Relaxed structures: amorphous Sb24As10Te58Se8

A learned potential made each cell by melting and quenching, and DFT then relaxed it at 0 K.

A cell of the glass, with its volume free (10 As, 24 Sb, 8 Se and 58 Te atoms), relaxed in r2SCAN+rVV10:
100
Lattice="15.0296 0 0 0 15.0296 0 0 0 15.0296" pbc="T T T"
Se 9.549 10.707 0.102
Sb 0.341 8.503 0.181
Te 10.195 1.449 0.442
Te 1.315 3.859 0.836
Sb 12.221 5.085 0.825
Te 6.656 8.235 0.78
Te 7.095 14.871 0.964
Te 13.818 10.574 1.361
Te 11.313 14.075 1.374
Sb 11.219 9.306 1.627
Sb 7.096 5.494 1.805
Te 2.577 9.312 1.799
Te 4.756 13.223 1.909
Sb 4.159 6.957 1.987
Sb 9.093 12.396 2.277
Te 1.812 12.43 2.37
As 0.251 0.622 2.538
Te 3.863 2.361 2.455
Te 13.529 6.863 2.584
Te 9.499 6.53 2.918
Te 14.334 3.064 2.967
Te 8.527 3.005 3.422
Se 10.945 11.071 3.603
Sb 6.908 0.672 3.685
Te 6.936 10.25 3.791
As 2.412 0.656 3.85
Te 1.89 5.819 3.94
Te 14.034 14.126 4.302
Te 11.984 2.258 4.658
Sb 3.872 3.964 4.9
Te 9.042 14.195 4.876
Sb 12.088 5.688 5.016
Se 6.183 6.649 5.141
Sb 8.377 8.126 5.144
Sb 1.807 12.997 5.095
Te 12.086 8.476 5.73
Se 0.898 10.635 5.749
Te 4.781 13.866 5.657
Te 2.028 2.144 5.972
As 2.613 7.321 6.041
As 13.625 0.928 6.238
Sb 9.128 2.845 6.245
Sb 7.305 12.165 6.206
As 0.171 7.475 6.449
Te 4.794 10.11 6.423
Te 14.303 5.002 6.646
Te 6.35 2.936 6.958
Te 9.623 5.49 7.036
Te 12.218 12.06 7.049
Sb 6.525 5.779 7.575
Te 9.671 10.83 7.588
Te 11.742 14.696 7.628
Te 3.408 5.467 7.744
Te 0.829 14.046 8.101
Sb 0.816 11.193 8.29
Te 7.254 8.902 8.395
Sb 4.256 13.788 8.447
Te 12.362 8.451 8.49
As 14.979 8.098 8.836
Te 3.683 10.707 8.848
Te 7.058 13.61 9.022
Te 4.105 1.463 9.405
As 10.415 2.085 9.652
Te 12.943 2.721 9.748
As 0.082 5.73 9.728
Sb 7.073 2.115 10.102
Te 8.916 7.426 10.154
Te 3.488 7.515 10.262
Te 13.34 11.913 10.478
Se 9.362 3.788 10.76
Te 12.735 5.385 10.805
Te 9.856 11.784 10.812
Sb 7.026 11.225 10.945
Sb 14.876 14.307 10.938
Te 5.487 4.186 11.299
As 2.308 13.24 11.448
Te 11.285 0.063 11.598
Te 1.522 6.334 11.883
Te 1.357 2.254 11.997
Sb 3.589 0.509 12.142
Se 7.482 1.021 12.486
Te 8.332 8.785 12.494
Te 4.221 9.079 12.58
Te 12.899 8.134 12.678
Te 0.789 10.139 12.821
Te 6.24 13.08 13.077
Sb 6.043 7.019 13.313
Sb 13.138 11.244 13.267
Te 10.309 12.993 13.405
Te 11.99 2.024 13.454
Sb 5.978 2.709 13.741
Te 14.217 13.934 13.937
Te 14.396 4.793 14.032
Sb 1.791 12.697 14.012
Te 10.855 6.923 14.109
As 0.778 1.481 14.47
Te 8.259 4.406 14.467
Te 4.816 11.318 14.772
Se 4.016 5.553 14.853
Se 2.739 0.238 14.973

A cell of the glass, with its volume free (10 As, 24 Sb, 8 Se and 58 Te atoms), relaxed in r2SCAN+rVV10:
100
Lattice="15.0931 0 0 0 15.0931 0 0 0 15.0931" pbc="T T T"
Te 9.458 1.173 0.167
Te 5.054 2.121 0.308
Te 6.492 8.29 0.312
Sb 11.387 12.983 0.384
Te 1.264 0.101 0.603
Te 6.886 15.072 0.627
As 2.925 8.303 1.029
Sb 9.322 4.19 1.112
Sb 10.507 9.106 1.168
Te 2.235 11.519 1.26
Te 13.021 2.12 1.84
As 3.68 6.096 1.894
Sb 14.354 10.346 1.872
Te 8.595 11.305 2.028
Sb 1.083 2.447 2.119
As 12.503 4.607 2.296
Te 13.26 12.94 2.565
Te 14.867 6.097 2.71
Se 8.458 6.337 2.821
Sb 1.639 13.724 2.943
Te 4.055 2.279 2.978
Te 7.884 2.69 3.095
Te 12.163 9.121 3.455
Te 4.407 14.663 3.452
Sb 6.927 8.956 3.595
Te 9.443 14.576 3.618
Se 2.175 5.577 3.669
Te 1.39 9.939 3.724
As 7.118 4.936 4.191
Te 5.551 11.487 4.289
Sb 13.235 0.771 4.533
Te 11.187 4.636 4.508
Se 9.852 12.22 4.593
Te 0.901 1.427 4.737
Te 5.059 7.463 5.318
Sb 13.689 6.733 5.379
Te 9.006 8.905 5.643
Te 9.828 0.99 5.991
As 12 2.584 6.052
Te 0.814 8.226 6.194
Se 14.517 4.383 6.298
Sb 3.686 10.562 6.326
Sb 7.772 11.829 6.376
Sb 11.779 13.358 6.496
Te 13.51 11.062 6.648
Te 4.188 3.039 6.687
Te 8.375 4.941 6.716
Te 2.58 13.176 6.679
Te 6.74 14.491 6.701
Te 2.956 5.449 7.318
Sb 7.074 7.539 7.3
Te 13.591 0.156 7.638
Sb 6.769 2.748 8.033
Te 11.67 6.509 8.208
Sb 0.187 12.474 8.309
Te 5.65 10.459 8.454
Te 10.031 12.356 8.547
Sb 0.414 4.628 8.678
Te 1.274 1.739 8.812
Te 14.065 7.5 9.231
Te 10.041 8.571 9.217
Te 9.454 1.528 9.322
Te 1.721 10.153 9.263
Sb 7.939 14.251 9.295
Te 12.603 3.292 9.606
As 5.251 6.393 9.762
Sb 3.674 12.179 9.793
Te 4.988 0.497 9.881
Sb 3.482 2.969 10.218
Se 6.326 4.23 10.203
Sb 14.289 1.331 10.775
Te 13.265 11.772 10.928
Te 2.976 6.163 11.185
Se 6.563 7.56 11.479
Te 8.705 10.577 11.52
Sb 11.716 14.259 11.598
As 10.975 9.116 11.676
Sb 8.629 5.939 11.895
Te 1.705 13.677 11.917
Te 13.389 6.949 11.975
Te 11.959 4.474 12.099
Te 4.972 11.256 12.139
Te 9.56 1.546 12.441
Te 1.112 9.288 12.415
Te 9.237 13.169 12.517
Te 5.866 0.275 12.56
Te 2.622 2.069 12.749
Te 0.1 3.238 12.683
Sb 14.985 11.793 13.157
As 4.529 5.801 13.33
As 9.617 7.92 13.388
Sb 3.987 13.399 13.665
Se 12.975 14.382 13.893
As 4.257 8.172 14.057
Te 7.391 4.621 14.152
Te 11.42 6.426 14.645
Se 11.965 10.537 14.593
Te 0.643 7.859 14.846
Te 2.874 4.543 14.987
Te 6.819 11.05 14.969

A cell of the glass, with its volume free (10 As, 24 Sb, 8 Se and 58 Te atoms), relaxed in r2SCAN+rVV10:
100
Lattice="15.0806 0 0 0 15.0806 0 0 0 15.0806" pbc="T T T"
Te 11.088 8.577 0.124
Te 8.345 11.377 0.187
Te 9.71 0.541 0.371
Te 1.511 14.312 0.409
Sb 3.977 12.765 0.468
Te 1.706 9.082 0.712
As 14.095 10.914 0.893
Te 5.104 4.2 1.092
Te 11.959 12.58 1.068
Sb 3.241 2.045 1.303
Te 11.154 4.502 1.516
Te 7.553 6.687 1.602
Sb 7.583 13.837 1.618
Te 13.879 1.625 1.961
Sb 13.934 5.894 2.046
Sb 7.601 3.308 2.2
Sb 6.704 9.773 2.156
Te 1.818 6.728 2.312
Sb 10.236 7.27 2.503
As 0.024 12.314 2.644
Te 5.246 12.335 3.038
Sb 11.682 0.104 3.057
Se 13.184 8.064 3.244
Te 1.966 10.561 3.183
Te 6.353 1.098 3.465
Te 2.142 3.498 3.519
Te 9.148 9.958 3.7
Se 1.916 14.797 3.972
As 13.178 11.898 4.216
As 5.131 6.084 4.348
Te 9.195 13.427 4.297
Sb 0.145 1.666 4.414
Te 10.279 2.315 4.447
Te 5.303 8.648 4.743
As 1.601 7.655 4.836
Te 7.31 4.513 5.001
Te 13.64 4.606 5.138
Se 13.056 14.137 5.121
As 8.374 0.644 5.233
Te 9.424 6.164 5.693
Sb 14.092 7.412 5.659
As 1.893 5.478 6.01
Sb 4.303 2.167 6.145
Te 2.077 11.31 6.127
Sb 8.23 8.86 6.179
Te 14.417 10.791 6.259
Se 4.276 5.405 6.509
Sb 1.824 14.179 6.466
Te 4.627 14.378 6.6
Se 10.888 9.055 6.67
Te 7.255 11.866 6.755
Te 1.945 2.233 7.767
Sb 11.316 11.419 7.914
Te 12.431 1.84 7.965
Sb 14.266 4.143 7.973
Te 1.064 6.655 8.207
Te 9.624 14.781 8.211
Te 4.973 11.293 8.325
Te 6.024 2.436 8.384
Sb 10.56 3.955 8.428
Te 4.803 8.574 8.451
Se 12.356 5.783 8.703
Sb 8.811 12.273 9.19
Te 11.844 9.179 9.556
Te 0.045 14.834 9.573
Sb 4.33 0.587 9.688
Te 0.504 10.549 9.703
Te 8.847 7.167 9.807
Te 6.626 5.543 10.232
Te 13.004 13.167 10.185
Te 1.983 12.815 10.267
Sb 2.681 4.306 10.362
Sb 11.105 0.222 10.6
Te 6.382 14.145 11.002
Te 15.059 3.605 11.111
As 4.982 8.479 11.087
Te 10.341 3.534 11.286
Te 7.964 1.388 11.356
Te 7.446 9.753 11.457
Te 0.123 7.004 11.769
Se 3.646 10.371 11.758
Te 3.951 2.32 12.002
Te 10.374 6.203 12.114
As 0.104 9.641 12.14
Te 12.565 9.855 12.215
Te 9.948 13.207 12.233
Te 2.804 6.473 12.357
Sb 0.801 1.351 12.74
Te 6.211 5.29 13.015
Sb 12.659 13.156 13.327
Te 13.011 0.931 13.419
Sb 5.751 11.096 13.376
Sb 7.596 7.684 13.928
Te 8.003 2.255 14.116
Te 12.339 4.919 14.091
Te 0.626 12.044 14.11
Se 5.288 8.797 14.594
Te 1.301 3.315 14.755
As 13.351 7.257 14.79
Te 5.569 14.92 14.808

A cell of the glass, with its volume free (10 As, 24 Sb, 8 Se and 58 Te atoms), relaxed in r2SCAN+rVV10:
100
Lattice="15.0629 0 0 0 15.0629 0 0 0 15.0629" pbc="T T T"
As 9.323 12.786 0.018
Sb 1.636 5.705 0.165
Te 13.388 11.79 0.271
Te 12.058 0.9 0.4
Te 4.624 10.351 0.909
Te 8.776 10.433 0.861
Sb 1.694 10.594 0.949
As 6.518 4.066 1.301
Te 3.149 1.132 1.378
Te 11.432 8.262 1.465
Sb 3.98 13.509 1.458
Te 0.398 3.59 1.567
Te 6.702 6.73 1.551
Te 8.362 14.61 1.709
Te 8.814 3.169 2.291
Sb 12.531 13.439 2.373
Sb 12.401 5.805 2.455
Te 0.834 8.383 2.659
Te 2.888 6.435 3.021
Te 14.655 0.257 3.113
Te 1.852 12.425 3.153
Te 4.891 3.529 3.344
As 12.812 2.206 3.55
Te 5.784 14.451 3.599
Sb 7.151 11.072 3.789
Te 10.039 5.003 3.939
Te 13.63 11.285 3.866
Te 9.613 12.397 3.869
Sb 11.157 9.551 4.146
Te 8.303 8.433 4.21
Te 10.913 0.726 4.628
Te 1.307 5.43 5.067
Te 2.47 2.335 5.175
Te 12.917 7.419 5.198
Te 3.601 14.726 5.381
Sb 6.736 3.66 5.548
Te 3.951 8.917 5.64
Se 13.492 3.192 5.669
Te 0.212 14.284 6.038
Te 5.935 6.275 6.108
Sb 0.059 9.588 6.213
Sb 12.53 13.385 6.398
Te 6.672 11.63 6.614
Te 2.604 11.095 6.82
Sb 11.333 2.377 6.994
Sb 8.102 8.559 7.039
Te 8.296 0.463 7.103
Se 10.355 9.968 7.074
Sb 9.265 12.627 7.053
Sb 2.994 6.741 7.244
Sb 0.836 2.034 7.478
Se 9.577 6.397 7.502
Se 5.259 2.973 7.6
Sb 5.331 0.364 8.034
Sb 11.837 7.526 7.957
Te 13.56 11.183 8.057
Te 0.529 7.918 8.415
Te 12.247 0.195 8.617
Te 0.765 13.232 8.722
Te 12.661 4.839 8.932
Te 2.487 0.436 9.206
Te 8.457 3.553 9.307
Te 2.401 4.061 9.285
Sb 2.617 10.42 9.62
Te 4.452 8.227 9.672
Sb 8.615 0.592 9.941
Te 9.027 12.376 9.939
Te 4.558 12.486 10.103
Sb 6.766 10.71 10.306
Se 6.161 0.613 10.602
Te 8.635 7.587 10.789
Te 11.074 8.847 10.926
Sb 10.584 4.827 11.014
Sb 0.768 2.866 11.244
Te 6.567 4.412 11.162
Te 2.501 6.81 11.264
Te 14.146 11.83 11.51
Te 12.014 2.412 11.603
Se 11.548 13.854 12.318
Te 0.069 5.273 12.609
Te 14.312 9.349 12.652
Te 2.902 1.967 12.842
Se 5.888 7.555 12.934
As 7.187 10.718 13.006
As 7.863 13.098 13.054
As 10.612 0.821 13.228
Te 11.706 6.915 13.162
Te 1.958 8.862 13.156
Te 8.277 4.405 13.333
As 4.773 11.14 13.463
As 13.698 13.62 13.456
Sb 8.409 7.314 13.712
Te 5.46 13.813 13.842
Te 2.037 13.162 13.994
Sb 13.869 2.96 14.328
Se 3.957 4.733 14.43
As 1.422 0.605 14.537
Te 6.972 1.123 14.945
Te 11.578 4.593 14.994
As 4.675 7.027 14.956

A cell of the glass, with its volume free (10 As, 24 Sb, 8 Se and 58 Te atoms), relaxed in r2SCAN+rVV10:
100
Lattice="15.0821 0 0 0 15.0821 0 0 0 15.0821" pbc="T T T"
Sb 8.582 1.475 0.121
Te 13.724 6.317 0.522
Sb 2.232 6.211 0.612
Te 5.048 5.827 0.714
Te 13.887 1.361 0.945
Sb 3.334 13.781 1.133
Sb 11.02 4.963 1.285
Te 4.78 9.454 1.431
Te 6.359 15.056 1.369
Te 1.663 3.407 1.499
Sb 8.176 12.773 1.518
Te 10.692 14.125 1.606
Te 0.536 12.989 1.68
Te 8.206 3.797 1.788
Sb 4.373 3.006 1.994
Te 12.023 11.096 2.588
Te 9.721 9.605 2.863
As 14.379 14.844 3.051
Sb 14.469 5.286 3.164
Te 5.524 11.641 3.221
Se 12.107 3.066 3.335
Sb 5.076 7.279 3.273
Te 1.661 7.128 3.423
Te 14.017 9.199 3.409
Te 3.582 0.279 3.523
Se 7.634 7.33 3.637
As 12.616 7.087 4.033
Te 10.902 14.968 4.279
Te 1.069 1.228 4.392
Se 2.041 10.879 4.447
Te 8.176 2.667 4.461
Te 7.281 13.83 4.515
Te 4.938 4.174 4.583
As 10.507 3.841 5.003
Sb 7.587 9.675 5.072
As 14.264 12.992 5.395
Te 2.535 5.28 5.521
Sb 11.632 12.561 5.626
Sb 4.152 11.429 5.782
Te 13.736 3.481 5.872
Se 4.968 8.999 6.035
Sb 0.296 10.742 6.384
As 12.84 6.763 6.532
Te 11.739 9.221 6.543
As 8.693 6.126 6.678
Te 8.062 12.328 6.69
Te 11.152 2.033 6.835
Te 14.856 14.945 7.028
Te 4.886 1.043 7.11
Te 8.369 1.391 7.204
Te 0.19 7.438 7.342
Se 6.575 5.373 7.38
Te 8.573 8.644 7.675
Sb 10.91 13.919 8.158
Se 3.32 4.536 8.313
Se 1.848 11.781 8.258
Te 14.91 3.082 8.377
Sb 5.416 13.621 8.521
Te 10.173 4.994 8.632
Sb 5.954 8.032 8.81
As 12.558 10.37 8.763
Sb 3.029 1.864 9.096
Sb 7.917 3.405 9.209
Sb 1.223 5.701 9.43
Te 13.437 14.28 9.409
Te 10.356 11.532 9.566
Te 2.891 8.149 9.711
Te 6.466 10.676 9.94
Sb 0.92 10.172 10.126
Te 7.423 14.459 10.294
Sb 13.018 2.176 10.394
Te 12.545 8.393 10.472
Te 3.418 14.107 10.57
Te 9.843 7.597 10.753
Te 9.833 1.839 10.877
Te 4.774 2.805 11.092
Te 6.812 6.666 11.318
Te 12.946 4.983 11.58
Te 0.362 1.668 11.88
Sb 5.405 0.251 12.249
As 5.332 10.052 12.215
As 9.148 9.656 12.324
Te 12.476 11.517 12.26
Te 1.628 11.93 12.298
Sb 9.825 4.329 12.458
Te 1.818 5.457 12.787
Te 0.401 8.009 12.985
Te 12.039 14.169 13.04
As 7.068 8.528 13.155
Te 7.216 3.216 13.439
Sb 14.557 4.008 13.697
Te 5.787 12.205 13.654
Te 8.488 12.934 13.684
Te 14.637 10.792 13.918
Sb 14.923 14.702 14.007
Te 2.8 0.563 14.219
Te 10.742 8.929 14.28
Te 11.299 2.852 14.389
Se 2.257 8.772 14.731
Te 9.22 6.661 14.882
